Relaxed point defects in Ag2HgSiS4 (Pmn21)

Each is one defect in a periodic cell, named by the atoms that it adds and removes. Nearby atoms may have rearranged, and its site needn't be the most stable one. Unless it was free, the lattice is the bulk crystal's, which may come from another functional.

One S vacancy (Ag12Hg6S23Si6, charge +2), loosely relaxed in r2SCAN+rVV10:
47
Lattice="0 7.0034 -6.6144 7.5963 0 -6.6144 -7.5963 -7.0034 -6.6144" pbc="T T T"
Ag -2.102 -1.407 -16.557
S 3.336 2.466 -14.563
S 1.724 -1.323 -14.228
S 0.109 -4.363 -14.096
S -1.668 -1.329 -14.128
Hg -3.716 -2.734 -13.372
Si 0.051 -2.351 -13.384
Ag 2.31 0.751 -13.098
Hg 4.218 4.423 -13.128
Ag -2.298 0.681 -12.884
S 0.076 -2.275 -11.248
S 7.58 4.88 -11.219
S -5.406 1.105 -10.861
S -2.129 -6.012 -10.809
S -3.619 -2.775 -10.806
S 5.469 1.268 -10.761
Hg -0.02 -4.721 -10.712
S 1.996 1.214 -10.739
S 3.57 4.24 -10.72
S -2.05 1.29 -10.552
Si -3.709 -4.754 -10.091
Ag -5.486 -1.301 -10.089
Si 3.736 2.249 -10.012
Si -3.853 2.322 -10.032
Hg 0.065 2.7 -10.017
Ag -1.854 -1.211 -9.911
Ag 1.987 -1.153 -9.878
Ag 1.954 5.971 -9.767
S -3.374 -4.785 -7.966
S 3.638 2.041 -7.889
S 5.986 -1.11 -7.454
S -0.133 2.761 -7.451
S 1.792 -1.344 -7.412
S -1.798 -1.012 -7.411
S 1.833 5.77 -7.332
Ag -5.425 -5.717 -6.783
Hg -3.919 -2.7 -6.701
Ag 1.545 1.042 -6.672
Ag 5.75 1.339 -6.66
Si 0.068 4.762 -6.727
Ag -2.289 1.491 -6.637
Si -0.014 -1.4 -6.448
S -0.069 -1.911 -4.457
S -3.846 -2.712 -4.194
S 2.112 1.268 -4.135
Hg 0.022 2.643 -3.454
Ag -2.19 -1.108 -3.256

One S vacancy (Ag12Hg6S23Si6, charge -2), loosely relaxed in r2SCAN+rVV10:
47
Lattice="0 7.0034 -6.6144 7.5963 0 -6.6144 -7.5963 -7.0034 -6.6144" pbc="T T T"
Ag -2.135 -1.238 -16.404
Hg 0.093 1.487 -15.7
S 3.733 2.113 -14.631
S 0.003 -4.32 -14.141
S 1.709 -1.277 -13.967
S -1.675 -1.179 -13.957
Hg 3.757 4.424 -13.54
Ag -1.128 2.364 -13.397
Hg -3.655 -2.627 -13.283
Si -0.01 -2.353 -13.261
Ag 1.529 1.363 -13.345
S -0.037 -2.671 -11.2
S 7.546 4.896 -11.205
S -2.149 -5.936 -10.89
S -5.312 1.016 -10.913
S -1.926 1.35 -10.935
S 3.771 4.197 -10.88
S 3.627 -2.784 -10.819
S 1.945 1.242 -10.837
S -3.692 -2.755 -10.712
S 5.441 1.168 -10.715
Si -3.751 2.204 -10.172
Si -3.703 -4.779 -10.077
Si 3.697 2.233 -10.098
Hg -0.047 2.931 -10.064
Ag 1.612 -1.165 -9.984
Ag -1.586 -1.061 -10.024
Ag -5.566 -1.292 -9.838
Ag 2.208 5.843 -9.812
S 3.593 2.152 -7.964
S -3.542 -4.918 -7.939
S 1.568 -1.36 -7.463
S -1.74 -1.067 -7.476
S 0.003 2.773 -7.455
S 5.88 -1.183 -7.445
S 1.755 5.788 -7.359
Hg -3.728 -2.58 -6.818
Ag -5.657 -5.674 -6.725
Ag 5.656 1.302 -6.725
Si 0.009 4.763 -6.718
Si -0.202 -2.373 -6.58
Ag 1.664 1.017 -6.564
Ag -1.867 1.327 -6.575
S 0.022 -1.771 -4.482
S 2.075 1.245 -4.075
Hg -0.029 2.635 -3.455
Ag -2.207 -1.304 -3.309

One S vacancy (Ag12Hg6S23Si6, charge +1, atomic moments summing to 0.6 μB), loosely relaxed in r2SCAN+rVV10:
47
Lattice="0 7.0034 -6.6144 7.5963 0 -6.6144 -7.5963 -7.0034 -6.6144" pbc="T T T"
Ag -2.087 -1.411 -16.559
S 3.418 2.407 -14.556
S 1.763 -1.36 -14.204
S 0.086 -4.367 -14.119
S -1.664 -1.344 -14.121
Hg -3.733 -2.736 -13.373
Si 0.072 -2.361 -13.395
Ag 2.336 0.728 -13.078
Hg 4.087 4.492 -13.149
Ag -2.327 0.699 -12.93
S 0.109 -2.279 -11.261
S -2.096 -6.001 -10.78
S -3.603 -2.788 -10.804
S -5.412 1.06 -10.821
Hg 0.015 -4.705 -10.694
S 1.952 1.238 -10.737
S 5.425 1.239 -10.739
S 3.57 4.244 -10.691
S -2.036 1.257 -10.586
Hg -0.006 2.873 -10.156
Si -3.699 -4.762 -10.069
Ag -5.496 -1.356 -10.058
Si 3.696 2.243 -10.01
Si -3.831 2.275 -10.031
Ag -1.815 -1.228 -9.942
Ag 2.016 -1.103 -9.879
Ag 1.958 5.988 -9.731
S -3.483 -4.79 -7.942
S 3.63 2.032 -7.879
S 1.756 -1.546 -7.467
S -1.776 -1 -7.462
S -0.121 2.766 -7.515
S 5.968 -1.117 -7.416
S 1.813 5.767 -7.298
Ag -5.5 -5.718 -6.733
Hg -3.66 -2.58 -6.711
Ag 1.534 0.992 -6.742
Si 0.046 4.728 -6.723
Ag 5.747 1.334 -6.642
Ag -2.223 1.445 -6.634
Si 0.038 -1.011 -6.358
S -0.014 4.823 -4.594
S -0.093 -1.779 -4.414
S -3.885 -2.768 -4.205
S 2.155 1.257 -4.169
Hg 0.008 2.547 -3.503
Ag -2.276 -1.157 -3.211

One S vacancy (Ag12Hg6S23Si6, charge -1, atomic moments summing to 0.7 μB), loosely relaxed in r2SCAN+rVV10:
47
Lattice="0 7.0034 -6.6144 7.5963 0 -6.6144 -7.5963 -7.0034 -6.6144" pbc="T T T"
Ag -2.137 -1.268 -16.412
Hg 0.108 1.842 -15.807
S 3.729 2.114 -14.621
S 0.014 -4.289 -14.159
S 1.681 -1.2 -13.995
S -1.676 -1.137 -13.962
Hg 3.833 4.401 -13.483
Ag 1.477 1.397 -13.407
Ag -1.169 2.358 -13.417
Hg -3.653 -2.616 -13.312
Si -0.016 -2.321 -13.283
S -0.038 -2.636 -11.214
S 7.548 4.88 -11.205
S -1.998 1.341 -10.973
S 1.971 1.222 -10.868
S 3.766 4.191 -10.86
S -2.071 -5.906 -10.793
S 3.631 -2.758 -10.811
S -5.426 1.066 -10.828
S -3.684 -2.767 -10.725
S 5.46 1.149 -10.725
Si -3.782 2.232 -10.156
Si 3.719 2.215 -10.095
Si -3.7 -4.774 -10.047
Ag 1.62 -1.164 -9.989
Ag -1.613 -1.053 -10.043
Hg -0.017 2.793 -10.02
Ag -5.552 -1.322 -9.868
Ag 2.158 5.829 -9.83
S 3.64 2.134 -7.955
S -3.595 -4.911 -7.898
S 1.605 -1.397 -7.473
S -1.742 -1.153 -7.483
S 5.891 -1.169 -7.434
S -0.007 2.743 -7.439
S 1.754 5.78 -7.37
Hg -3.814 -2.584 -6.801
Ag -5.715 -5.704 -6.66
Si 0.011 4.75 -6.717
Si -0.15 -2.356 -6.611
Ag 1.719 1.008 -6.598
Ag -1.888 1.274 -6.584
Ag 5.708 1.323 -6.642
S 0.008 -1.914 -4.498
S 2.114 1.217 -4.098
Hg -0.002 2.613 -3.476
Ag -2.169 -1.306 -3.291

One Ag vacancy (Ag11Hg6S24Si6, charge -1), relaxed in r2SCAN+rVV10:
47
Lattice="0 7.0034 -6.6144 7.5963 0 -6.6144 -7.5963 -7.0034 -6.6144" pbc="T T T"
Ag -2.021 -1.266 -16.52
S 3.748 2.158 -14.541
S -0.058 2.777 -14.155
S 0.199 -4.279 -13.955
S -1.701 -1.176 -14.038
S 1.73 -1.17 -14.04
Hg -3.834 -2.532 -13.409
Si 0.02 -2.265 -13.355
Hg 3.882 4.435 -13.4
Ag 1.69 1.241 -13.223
Ag -1.933 1.316 -13.232
S -0.028 -2.126 -11.215
S -5.44 1.181 -10.949
S -3.824 -2.808 -10.791
S 3.764 4.219 -10.795
S -2.058 -5.829 -10.711
S -2.059 1.175 -10.728
S 2.103 1.176 -10.738
S 5.568 1.194 -10.689
Hg 0.148 -4.462 -10.202
Si -3.818 2.22 -10.069
Hg 0.016 2.609 -10.085
Si -3.791 -4.782 -10.013
Si 3.824 2.239 -10.035
Ag -2.069 -1.254 -9.879
Ag 2.036 -1.236 -9.917
Ag -5.555 -1.13 -9.928
Ag 2.029 5.808 -9.81
S -4.014 -4.959 -7.907
S 3.807 2.154 -7.902
S -0.034 2.767 -7.492
S -1.742 -1.188 -7.401
S 1.722 -1.206 -7.434
S 5.931 -1.152 -7.404
S 1.718 5.916 -7.344
Hg -3.799 -2.713 -6.831
Si -0.005 -2.262 -6.746
Si 0.063 4.752 -6.724
Ag 1.748 1.231 -6.626
Ag -1.851 1.253 -6.555
Ag 5.855 1.329 -6.585
S 0.021 -2.136 -4.612
S 0.014 4.794 -4.589
S -3.792 -2.792 -4.202
S 2.095 1.166 -4.163
Ag -2.045 -1.257 -3.27
Hg 0.096 2.613 -3.255

One Hg vacancy (Ag12Hg5S24Si6, charge -2), relaxed in r2SCAN+rVV10:
47
Lattice="0 7.0034 -6.6144 7.5963 0 -6.6144 -7.5963 -7.0034 -6.6144" pbc="T T T"
S 2.015 1.229 -17.284
Ag -2.136 -1.183 -16.514
S 3.787 2.111 -14.531
S 0.006 2.872 -14.325
S -0.032 -4.215 -14.121
S 1.726 -1.184 -14.005
S -1.675 -1.142 -14.029
Hg 3.825 4.409 -13.49
Hg -3.686 -2.552 -13.298
Si 0.017 -2.247 -13.251
Ag 1.588 1.288 -13.266
Ag -1.657 1.371 -13.231
S 0 -2.489 -11.202
S 7.565 4.894 -11.222
S 2.092 1.129 -10.761
S 3.781 4.185 -10.847
S -2.031 -5.796 -10.666
S -3.839 -2.795 -10.74
S -2.052 1.139 -10.74
S 5.535 1.175 -10.705
Hg -0.002 2.579 -10.159
Si -3.756 -4.816 -10.05
Si -3.83 2.174 -10.077
Si 3.79 2.222 -10.053
Ag 1.873 -1.33 -9.968
Ag -1.856 -1.337 -9.946
Ag -5.553 -1.14 -9.901
Ag 2.086 5.796 -9.877
S -3.845 -4.904 -7.901
S 3.76 2.187 -7.92
S -0.014 2.807 -7.513
S -1.703 -1.163 -7.426
S 1.732 -1.164 -7.441
S 5.903 -1.131 -7.426
S 1.748 5.829 -7.396
Hg -3.768 -2.619 -6.796
Si 0.019 -2.289 -6.763
Si 0.018 4.777 -6.731
Ag 1.727 1.234 -6.601
Ag -1.799 1.259 -6.571
Ag -5.881 -5.723 -6.495
Ag 5.749 1.324 -6.496
S 0.042 -2.129 -4.616
S -3.776 -2.817 -4.184
S 2.048 1.194 -4.119
Hg 0.047 2.667 -3.408
Ag -2.029 -1.271 -3.287

One Hg vacancy (Ag12Hg5S24Si6, charge -1, atomic moments summing to 0.8 μB), relaxed in r2SCAN+rVV10:
47
Lattice="0 7.0034 -6.6144 7.5963 0 -6.6144 -7.5963 -7.0034 -6.6144" pbc="T T T"
S 2.011 1.201 -17.273
Ag -2.162 -1.197 -16.537
S 3.771 2.097 -14.517
S -0.009 2.878 -14.357
S -0.028 -4.223 -14.115
S 1.737 -1.17 -14.013
S -1.685 -1.141 -14.043
Hg 3.855 4.399 -13.479
Hg -3.725 -2.547 -13.336
Si 0.017 -2.232 -13.298
Ag 1.566 1.319 -13.254
Ag -1.643 1.373 -13.237
S 0.022 -2.461 -11.23
S 7.569 4.904 -11.229
S 2.085 1.105 -10.759
S 3.759 4.168 -10.845
S -3.783 -2.787 -10.732
S -2.049 1.152 -10.745
S 5.531 1.157 -10.706
S -2.005 -5.795 -10.645
Si -3.831 2.152 -10.056
Si 3.787 2.205 -10.052
Hg 0.028 2.583 -10.132
Si -3.734 -4.82 -10.031
Ag -1.82 -1.353 -9.971
Ag 1.855 -1.357 -9.93
Ag -5.563 -1.182 -9.915
Ag 2.07 5.805 -9.896
S -3.831 -4.896 -7.879
S 3.77 2.172 -7.916
S -0.005 2.807 -7.504
S -1.695 -1.152 -7.437
S 1.743 -1.165 -7.413
S 5.902 -1.126 -7.436
S 1.745 5.854 -7.405
Hg -3.746 -2.596 -6.788
Si 0.019 -2.288 -6.765
Si 0.019 4.786 -6.743
Ag 1.742 1.245 -6.583
Ag -1.798 1.268 -6.569
Ag -5.868 -5.681 -6.481
Ag 5.744 1.331 -6.476
S 0.014 -2.132 -4.617
S -3.837 -2.829 -4.172
S 2.059 1.22 -4.099
Hg 0.011 2.666 -3.427
Ag -2.055 -1.3 -3.306

One Si vacancy (Ag12Hg6S24Si5, charge -4), relaxed in r2SCAN+rVV10:
47
Lattice="0 7.0034 -6.6144 7.5963 0 -6.6144 -7.5963 -7.0034 -6.6144" pbc="T T T"
S 0.064 -2.1 -17.697
S 2.045 1.278 -17.382
Ag -2.162 -1.241 -16.631
S 3.769 2.207 -14.583
S -1.63 -1.189 -14.154
S -0.102 -4.329 -14.111
S 1.918 -1.563 -13.894
S 0.055 2.707 -13.938
Hg 3.269 4.562 -13.828
S 5.82 5.802 -13.788
Ag 1.566 0.831 -13.6
Hg -3.683 -2.507 -13.495
Si 0.047 -2.334 -13.368
Ag -1.87 1.27 -13.291
S -0.193 -2.151 -11.266
S -4.108 -2.922 -10.983
S 3.804 4.143 -10.974
S 2.087 1.173 -10.888
S -2.094 1.127 -10.784
S -2.081 -5.787 -10.721
S 5.509 1.118 -10.664
Si 3.755 2.231 -10.111
Si -3.765 2.254 -10.099
Si -3.84 -4.822 -10.029
Ag 2.073 -1.249 -10.005
Hg 0.035 2.596 -10.011
Ag -2.584 -1.397 -9.911
Ag 2.088 5.603 -9.829
Hg -0.005 -4.134 -9.716
Ag -5.545 -1.015 -9.699
S -3.803 -4.572 -7.965
S 3.668 2.21 -7.977
S -1.683 -0.756 -7.81
S 1.339 -1.12 -7.629
S 0.02 2.811 -7.306
S 1.717 5.883 -7.337
Ag -5.662 -5.619 -6.65
Ag 1.776 1.05 -6.615
Ag 5.605 1.281 -6.585
Si 0.005 4.8 -6.616
Ag -1.95 1.329 -6.499
Hg -1.985 -2.527 -6.232
S 0.021 -2.192 -4.434
S -3.71 -2.791 -4.286
S 2.056 1.048 -4.087
Hg 0.037 2.557 -3.505
Ag -1.714 -1.224 -2.999

One Si vacancy (Ag12Hg6S24Si5, charge -3, atomic moments summing to 0.7 μB), loosely relaxed in r2SCAN+rVV10:
47
Lattice="0 7.0034 -6.6144 7.5963 0 -6.6144 -7.5963 -7.0034 -6.6144" pbc="T T T"
S 0.047 -2.077 -17.715
Ag -2.144 -1.26 -16.558
S 3.684 2.167 -14.563
S -0.112 -4.316 -14.147
S -1.662 -1.18 -14.088
S 0.1 2.806 -14.047
S 1.901 -1.517 -13.908
S 5.699 5.722 -13.812
Hg 2.869 4.374 -13.591
Ag 1.407 0.836 -13.513
Hg -3.787 -2.454 -13.408
Si 0.043 -2.332 -13.38
Ag -1.693 1.288 -13.187
S -0.073 -2.286 -11.262
S 3.776 4.186 -10.988
S -3.952 -2.828 -10.859
S 2.019 1.227 -10.863
S -2.129 -5.835 -10.795
S -5.5 1.21 -10.825
S 5.452 1.122 -10.723
S -2.036 1.169 -10.703
Ag 2.07 -1.25 -10.126
Si -3.769 2.244 -10.091
Si 3.72 2.252 -10.135
Si -3.813 -4.782 -9.997
Ag -2.174 -1.383 -9.958
Hg 0.055 2.763 -9.889
Hg -0.059 -4.493 -9.839
Ag 2.069 5.692 -9.838
Ag -5.51 -1.076 -9.729
S 3.707 2.281 -7.995
S -3.724 -4.654 -7.925
S 1.368 -0.912 -7.755
S -1.43 -0.833 -7.735
S 1.648 5.898 -7.357
S 0.005 2.806 -7.278
Ag -5.7 -5.594 -6.703
Ag 5.632 1.205 -6.678
Ag 1.888 1.183 -6.559
Ag -1.978 1.303 -6.593
Si -0.075 4.825 -6.629
Hg -1.951 -2.705 -6.238
S 0.013 -2.114 -4.476
S -3.706 -2.805 -4.293
S 2.055 1.136 -4.063
Hg -0.057 2.582 -3.526
Ag -1.811 -1.26 -3.027

One interstitial S atom (Ag12Hg6S25Si6, charge -2), loosely relaxed in r2SCAN+rVV10:
49
Lattice="0 7.0034 -6.6144 7.5963 0 -6.6144 -7.5963 -7.0034 -6.6144" pbc="T T T"
S 1.861 0.903 -17.248
Ag -2.027 -1.287 -16.563
S 3.861 3.979 -15.681
S -0.095 -4.247 -14.082
S -1.718 -1.161 -14.092
S 0.214 2.819 -14.12
S 1.676 -1.228 -13.921
Ag -1.821 1.389 -13.512
Hg -3.731 -2.536 -13.411
Si -0.013 -2.242 -13.326
Ag 2.077 1.381 -13.318
Hg 3.99 4.06 -13.248
S -0.144 -2.133 -11.18
S -2.117 1.179 -11.03
S -3.869 -2.857 -10.893
S -2.088 -5.889 -10.812
S 2.062 1.13 -10.807
S 5.535 1.206 -10.771
S 3.728 4.194 -10.807
Hg 0.024 -4.417 -10.153
Hg -0.106 2.502 -10.222
Si -3.808 -4.845 -10.123
Si -3.902 2.047 -10.074
Si 3.772 2.18 -10.07
Ag 2.17 -1.292 -10.043
Ag -2.249 -1.159 -9.968
Ag 1.91 5.769 -9.945
Ag -5.619 -1.493 -9.712
S -3.668 0.897 -8.224
S -3.857 -4.759 -8.072
S 3.66 2.172 -7.965
S -1.411 -1.084 -7.554
S -0.087 2.912 -7.632
S 6.016 -0.997 -7.513
S 1.819 5.874 -7.469
S 1.88 -1.065 -7.336
Si 0.228 -2.189 -6.763
Si 0.038 4.889 -6.833
Ag 1.513 1.321 -6.686
Ag 5.628 1.315 -6.631
Ag -1.943 1.574 -6.611
Ag -5.809 -5.693 -6.544
Hg -3.122 -2.289 -6.399
S -4.627 -3.6 -5.173
S -0.029 4.826 -4.693
S -0.093 -2.152 -4.627
S 2.044 1.138 -4.249
Ag -2.292 -1.217 -3.45
Hg 0.173 2.659 -3.376

One interstitial S atom (Ag12Hg6S25Si6, charge -1, atomic moments summing to 0.8 μB), relaxed in r2SCAN+rVV10:
49
Lattice="0 7.0034 -6.6144 7.5963 0 -6.6144 -7.5963 -7.0034 -6.6144" pbc="T T T"
S 1.894 0.885 -17.262
Ag -2.061 -1.301 -16.572
S 0.184 2.833 -14.156
S -0.002 -4.294 -14.069
S -1.706 -1.206 -14.103
S 1.673 -1.221 -13.952
Hg -3.766 -2.504 -13.412
Ag -1.713 1.305 -13.448
Si 0.003 -2.281 -13.341
Hg 3.937 4.136 -13.29
Ag 1.969 1.369 -13.247
S -0.094 -2.158 -11.194
S -2.125 1.161 -10.981
S -2.096 -5.911 -10.85
S -3.847 -2.859 -10.884
S 2.048 1.113 -10.768
S 5.52 1.222 -10.785
S 3.697 4.194 -10.838
Si -3.807 -4.856 -10.151
Hg -0.102 2.506 -10.21
Hg -0.046 -4.45 -10.145
Si 3.758 2.192 -10.072
Ag 2.167 -1.315 -10.014
Ag -2.164 -1.2 -9.986
Si -3.895 2.042 -10.048
Ag 1.897 5.755 -9.921
Ag -5.61 -1.491 -9.745
S 3.894 -2.991 -9.147
S -3.746 0.984 -8.161
S -3.73 -4.798 -8.079
S 3.657 2.208 -7.963
S -0.054 2.933 -7.616
S -1.476 -1.058 -7.547
S 5.96 -1.015 -7.458
S 1.833 -1.066 -7.359
S 1.779 5.941 -7.439
Si 0.169 -2.182 -6.778
Si 0.018 4.902 -6.795
Ag 1.537 1.319 -6.668
Ag 5.652 1.357 -6.679
Ag -1.958 1.648 -6.626
Ag -5.53 -5.647 -6.51
Hg -3.231 -2.33 -6.539
S -4.678 -3.638 -5.183
S -0.033 4.826 -4.659
S -0.104 -2.165 -4.642
S 2.036 1.129 -4.221
Ag -2.201 -1.18 -3.427
Hg 0.125 2.637 -3.378

One interstitial Hg atom (Ag12Hg7S24Si6, charge +2), loosely relaxed in r2SCAN+rVV10:
49
Lattice="0 7.0034 -6.6144 7.5963 0 -6.6144 -7.5963 -7.0034 -6.6144" pbc="T T T"
S 0.097 -1.946 -17.778
S 2.081 1.21 -17.223
Ag -1.978 -1.152 -16.408
S 3.912 2.096 -14.468
S 0.069 2.812 -14.055
S 0.062 -4.154 -14.042
S -1.591 -1.102 -13.97
S 1.838 -1.137 -13.934
Hg 3.742 4.342 -13.367
Hg -3.457 -2.662 -13.313
Si 0.121 -2.168 -13.239
Ag 1.838 1.301 -13.174
Ag -1.665 1.296 -13.067
S 0.065 -2.037 -11.123
S -3.813 -2.785 -10.768
S 4.028 4.19 -10.786
S -2.033 -5.79 -10.696
S 2.184 1.209 -10.71
S 5.625 1.136 -10.612
S -2.005 1.16 -10.641
Hg 0.091 2.578 -10.052
Si -3.763 -4.752 -9.998
Hg -0.068 -4.261 -9.994
Si -3.716 2.245 -9.98
Si 3.888 2.246 -9.964
Ag 2.274 5.644 -9.882
Ag -2.058 -1.277 -9.819
Ag -5.436 -1.177 -9.766
Ag 2.111 -1.133 -9.815
S -3.645 -4.789 -7.843
S 3.741 2.158 -7.837
S 5.922 -1.159 -7.355
S -1.584 -1.097 -7.374
S 0.085 2.86 -7.438
S 1.848 5.846 -7.367
S 1.808 -1.134 -7.35
Hg -3.615 -2.452 -6.72
Si 0.099 -2.218 -6.669
Si 0.081 4.818 -6.667
Ag 5.794 1.311 -6.578
Hg -5.645 -5.644 -6.476
Ag 1.692 1.233 -6.459
Ag -1.626 1.314 -6.458
S 0.109 -2.134 -4.533
S -3.858 -2.812 -4.161
S 2.094 1.166 -3.989
Hg 0.024 2.827 -3.567
Ag -2.034 -1.456 -3.249
Ag 0.042 0.223 -2.277

One interstitial Hg atom (Ag12Hg7S24Si6, charge +1, atomic moments summing to 0.7 μB), loosely relaxed in r2SCAN+rVV10:
49
Lattice="0 7.0034 -6.6144 7.5963 0 -6.6144 -7.5963 -7.0034 -6.6144" pbc="T T T"
S 2.101 1.177 -17.215
Ag -1.911 -1.182 -16.389
S 3.83 2.172 -14.479
S 0.059 -3.975 -14.072
S 0.065 2.83 -14.06
S 5.983 5.8 -13.973
S -1.623 -0.992 -13.931
S 1.857 -1.044 -13.918
Hg -3.42 -2.695 -13.334
Hg 3.806 4.397 -13.286
Si 0.109 -2.033 -13.225
Ag -1.748 1.428 -13.076
Ag 1.814 1.353 -13.094
S -7.48 -2.035 -11.172
S 0.066 -1.97 -11.101
S -3.777 -2.814 -10.767
S -1.944 -5.79 -10.657
S 5.543 1.105 -10.721
S 4.001 4.211 -10.714
S -2.012 1.207 -10.64
S 2.119 1.253 -10.639
Si -3.707 -4.781 -9.998
Hg 0.038 -4.238 -10.025
Si 3.89 2.228 -9.969
Si -3.738 2.263 -9.985
Hg 0.055 2.671 -9.99
Ag -2.078 -1.231 -9.853
Ag 2.163 5.657 -9.913
Ag -5.435 -1.231 -9.758
Ag 2.139 -1.124 -9.792
S -3.775 -4.846 -7.85
S 3.926 2.072 -7.838
S -1.628 -1.132 -7.397
S 0.06 2.749 -7.402
S 1.926 5.637 -7.391
S 1.801 -1.137 -7.333
Hg -3.666 -2.534 -6.78
Si 0.078 -2.204 -6.678
Si 0.121 4.721 -6.665
Ag -1.775 1.272 -6.563
Hg -5.913 -5.825 -6.507
Ag 1.87 1.283 -6.544
Ag 6.029 1.289 -6.519
S 0.026 -2.091 -4.543
S -3.874 -2.805 -4.194
S 2.212 1.115 -4.09
Hg 0.091 2.699 -3.551
Ag -2.133 -1.341 -3.243
Ag 0.044 0.261 -2.18

One interstitial Si atom (Ag12Hg6S24Si7, charge +4), loosely relaxed in r2SCAN+rVV10:
49
Lattice="0 7.0034 -6.6144 7.5963 0 -6.6144 -7.5963 -7.0034 -6.6144" pbc="T T T"
S -0.1 -1.951 -17.824
S 2.042 1.298 -17.152
Ag -2.218 -1.358 -16.405
S 3.95 2.1 -14.445
S -0.005 -4.286 -14.243
S 1.752 -1.196 -14.107
S -1.686 -1.17 -13.959
S 0.093 2.748 -13.797
Hg -3.886 -2.568 -13.631
Si 0.031 -2.301 -13.515
Ag 1.973 1.164 -13.245
Hg 4.004 4.406 -13.235
Ag -1.956 1.236 -13.126
Si 1.884 -3.798 -11.474
S 0.211 -2.524 -11.285
S -3.68 -2.844 -10.952
S -2.25 -5.978 -10.828
S 2.061 1.122 -10.773
S 5.47 1.195 -10.777
S 3.608 4.21 -10.757
S -1.911 1.073 -10.678
Si -3.93 -4.795 -10.132
Hg 0.224 2.711 -10.092
Si 3.756 2.226 -10.044
Ag -5.589 -1.718 -9.895
Ag -2.015 -1.372 -9.928
Si -3.552 2.088 -9.903
Ag 1.909 5.846 -9.832
Ag 2.034 -1.106 -9.728
Hg -0.832 -4.805 -9.297
S -3.806 -4.767 -7.955
S 3.704 2.123 -7.913
S 5.85 -1.094 -7.452
S -1.473 -0.993 -7.512
S 0.143 2.972 -7.534
Hg -3.518 -2.336 -7.375
S 1.739 6.048 -7.358
S 1.868 -1.241 -7.297
Si 0.011 4.923 -6.733
Si 0.091 -2.178 -6.649
Ag 1.642 1.18 -6.64
Ag 5.757 1.356 -6.649
Ag -5.796 -5.599 -6.512
Ag -1.527 1.452 -6.546
S -0.141 -2.057 -4.538
S -3.814 -2.964 -4.333
S 1.934 1.206 -4.141
Hg -0.112 2.704 -3.728
Ag -2.111 -1.141 -3.264

One interstitial Si atom (Ag12Hg6S24Si7, charge +3, atomic moments summing to 0.7 μB), loosely relaxed in r2SCAN+rVV10:
49
Lattice="0 7.0034 -6.6144 7.5963 0 -6.6144 -7.5963 -7.0034 -6.6144" pbc="T T T"
S -0.089 -1.96 -17.844
S 2.016 1.371 -17.151
Ag -2.174 -1.341 -16.395
S 3.943 2.066 -14.354
S -0.094 -4.234 -14.302
S 1.694 -1.163 -14.175
S -1.718 -1.125 -13.937
S 0.053 2.735 -13.801
Hg -3.861 -2.595 -13.609
Si -0.008 -2.284 -13.51
Ag 1.924 1.162 -13.223
Hg 3.99 4.391 -13.236
Ag -1.989 1.281 -13.076
Si 1.999 -3.76 -11.657
S 0.246 -2.519 -11.311
S -2.219 -5.97 -10.859
S -3.637 -2.814 -10.948
S 2.042 1.134 -10.756
S 5.468 1.19 -10.752
S 3.652 4.209 -10.744
S -1.99 1.083 -10.625
Si -3.886 -4.774 -10.154
Hg 0.116 2.643 -10.06
Ag -5.567 -1.62 -9.979
Si 3.747 2.222 -10.038
Ag -1.892 -1.385 -9.912
Si -3.637 2.115 -9.819
Ag 1.972 5.863 -9.837
Ag 2.003 -1.104 -9.727
Hg -0.739 -4.758 -9.384
S -3.783 -4.759 -7.998
S 3.697 2.106 -7.913
S 5.856 -1.124 -7.463
S -1.521 -1.048 -7.463
S 0.125 2.93 -7.512
S 1.747 5.982 -7.366
Hg -3.633 -2.33 -7.324
S 1.849 -1.254 -7.294
Ag -5.846 -5.638 -6.693
Ag 5.766 1.309 -6.682
Si 0.015 4.89 -6.745
Si 0.083 -2.202 -6.628
Ag 1.65 1.164 -6.626
Ag -1.507 1.377 -6.518
S -0.056 -2.093 -4.518
S -3.783 -2.906 -4.125
S 1.964 1.227 -4.141
Hg -0.112 2.711 -3.714
Ag -2.035 -1.155 -3.29

S in place of one Ag atom (Ag11Hg6S25Si6, charge +1), loosely relaxed in r2SCAN+rVV10:
48
Lattice="0 7.0034 -6.6144 7.5963 0 -6.6144 -7.5963 -7.0034 -6.6144" pbc="T T T"
Ag -2.264 -1.248 -16.443
S 3.805 2.092 -14.645
S -0.026 -4.168 -14.064
S 1.781 -1.15 -14.074
S -0.026 2.808 -14.082
S -1.661 -1.053 -14.029
S -5.748 -1.152 -13.671
Hg -3.304 -2.846 -13.426
Si 0.058 -2.185 -13.395
Hg 3.866 4.381 -13.421
Ag 1.774 1.262 -13.295
Ag -2.027 1.429 -13.293
S -6.04 0.744 -12.594
S 0.163 -2.058 -11.253
S 7.38 4.838 -11.164
S -3.743 -2.775 -10.881
S -1.944 1.135 -10.817
S 2.098 1.156 -10.806
S 5.532 1.196 -10.78
S 3.629 4.236 -10.815
S -2.087 -5.848 -10.746
S -5.531 0.933 -10.605
Hg 0.094 2.678 -10.256
Si -3.669 2.159 -10.153
Si -3.813 -4.751 -10.098
Si 3.8 2.243 -10.101
Hg -0.428 -4.092 -9.982
Ag -5.702 -1.608 -9.88
Ag -1.915 -1.266 -9.921
Ag 2.26 -1.193 -9.912
Ag 2.116 5.955 -9.592
S -4.026 -4.819 -8.005
S 3.693 2.074 -7.964
S 0.094 2.907 -7.592
S 1.781 -1.197 -7.461
S 5.907 -1.152 -7.503
S -1.66 -1.092 -7.444
Hg -3.659 -2.586 -6.956
Si 0.044 -2.189 -6.73
Si -0.046 4.787 -6.653
Ag 1.602 1.183 -6.625
Ag 5.766 1.242 -6.619
Ag -1.692 1.385 -6.64
S 0.055 -2.017 -4.596
S -3.839 -2.915 -4.342
S 2.059 1.188 -4.183
Ag -2.164 -1.284 -3.397
Hg 0.034 2.579 -3.362
